Relaxed crystal structures

Hg4MnTe5 (I-4), relaxed in r2SCAN+rVV10:
{"group": "I-4", "cell": {"a": 10.236, "c": 6.473}, "sites": [["Hg", "8g", 0.0994, 0.2977, 0.5012], ["Mn", "2a", 0, 0, 0], ["Te", "2c", 0, 0.5, 0.25], ["Te", "8g", 0.097, 0.8056, 0.7598]]}

CoMn3Te4 (P-42m), relaxed in r2SCAN+rVV10:
{"group": "P-42m", "cell": {"a": 6.087, "c": 6.058}, "sites": [["Co", "1a", 0, 0, 0], ["Mn", "1d", 0.5, 0.5, 0], ["Mn", "2e", 0.5, 0, 0], ["Te", "4n", 0.2409, 0.2409, 0.2665]]}

MnSn2Te3 (P4/nmm), relaxed in r2SCAN+rVV10:
{"group": "P4/nmm", "origin": 1, "cell": {"a": 4.458, "c": 19.132}, "sites": [["Mn", "2a", 0, 0, 0], ["Te", "2c", 0, 0.5, 0.0824], ["Sn", "2c", 0, 0.5, 0.2618], ["Te", "2c", 0, 0.5, 0.4173], ["Sn", "2c", 0, 0.5, 0.5938], ["Te", "2c", 0, 0.5, 0.7516]]}

Mn2GeTe3 (Pmn21), relaxed in r2SCAN+rVV10:
{"group": "Pmn2_1", "cell": {"a": 4.26, "b": 18.694, "c": 4.334}, "sites": [["Mn", "2a", 0, 0.1659, 0.4993], ["Mn", "2a", 0, 0.8365, 0.5], ["Te", "2a", 0, 0.9239, 0.0001], ["Te", "2a", 0, 0.2532, -0.0008], ["Ge", "2a", 0, 0.4351, 0.0671], ["Te", "2a", 0, 0.5809, 0.9962]]}

MnTe (P4/nmm), relaxed in HSE06:
{"group": "P4/nmm", "origin": 1, "cell": {"a": 4.503, "c": 6.63}, "sites": [["Mn", "2a", 0, 0, 0], ["Te", "2c", 0, 0.5, 0.2433]]}

Mn2GeTe3 (P63/mmc), relaxed in r2SCAN+rVV10:
{"group": "P6_3/mmc", "cell": {"a": 4.131, "c": 20.193}, "sites": [["Mn", "4f", "1/3", "2/3", 0.1691], ["Ge", "2a", 0, 0, 0], ["Te", "2b", 0, 0, 0.25], ["Te", "4f", "1/3", "2/3", 0.5876]]}

Mn2GeTe3 (R-3m), relaxed in r2SCAN+rVV10:
{"group": "R-3m", "cell": {"a": 4.135, "c": 60.469}, "sites": [["Mn", "6c", 0, 0, 0.0851], ["Mn", "6c", 0, 0, 0.1392], ["Ge", "6c", 0, 0, 0.3049], ["Te", "3a", 0, 0, 0], ["Te", "3b", 0, 0, 0.5], ["Te", "6c", 0, 0, 0.2213], ["Te", "6c", 0, 0, 0.3913]]}
